Relaxed crystal structures

Ti3WN6 (Cmc21), relaxed in r2SCAN:
{"group": "Cmc2_1", "cell": {"a": 8.003, "b": 10.953, "c": 5.014}, "sites": [["Ti", "4a", 0, 0.0812, 0], ["Ti", "8b", 0.1896, 0.4206, 0.1126], ["W", "4a", 0, 0.2881, 0.6312], ["N", "4a", 0, 0.3107, 0.2624], ["N", "4a", 0, 0.4465, 0.7896], ["N", "8b", 0.1634, 0.0342, 0.3093], ["N", "8b", 0.167, 0.202, 0.7937]]}

Hf3WN6 (Cmc21), relaxed in r2SCAN:
{"group": "Cmc2_1", "cell": {"a": 8.526, "b": 10.82, "c": 5.281}, "sites": [["Hf", "4a", 0, 0.0943, 0], ["Hf", "8b", 0.1947, 0.4046, 0.0552], ["W", "4a", 0, 0.2979, 0.581], ["N", "4a", 0, 0.287, 0.2237], ["N", "4a", 0, 0.4578, 0.7183], ["N", "8b", 0.1619, 0.021, 0.277], ["N", "8b", 0.1641, 0.2285, 0.7554]]}

Hf3MoN6 (Cmc21), relaxed in r2SCAN:
{"group": "Cmc2_1", "cell": {"a": 8.512, "b": 10.792, "c": 5.272}, "sites": [["Hf", "4a", 0, 0.0946, 0], ["Hf", "8b", 0.194, 0.4046, 0.0541], ["Mo", "4a", 0, 0.298, 0.582], ["N", "4a", 0, 0.2863, 0.2257], ["N", "4a", 0, 0.4581, 0.722], ["N", "8b", 0.162, 0.0206, 0.2762], ["N", "8b", 0.1638, 0.2292, 0.7559]]}

Th3WN6 (Cmc21), relaxed in r2SCAN:
{"group": "Cmc2_1", "cell": {"a": 9.421, "b": 11.952, "c": 5.75}, "sites": [["Th", "4a", 0, 0.1014, 0], ["Th", "8b", 0.2001, 0.3959, 0.026], ["W", "4a", 0, 0.3055, 0.5663], ["N", "4a", 0, 0.2895, 0.2374], ["N", "4a", 0, 0.4505, 0.6822], ["N", "8b", 0.1593, 0.0081, 0.2672], ["N", "8b", 0.1518, 0.2411, 0.7233]]}
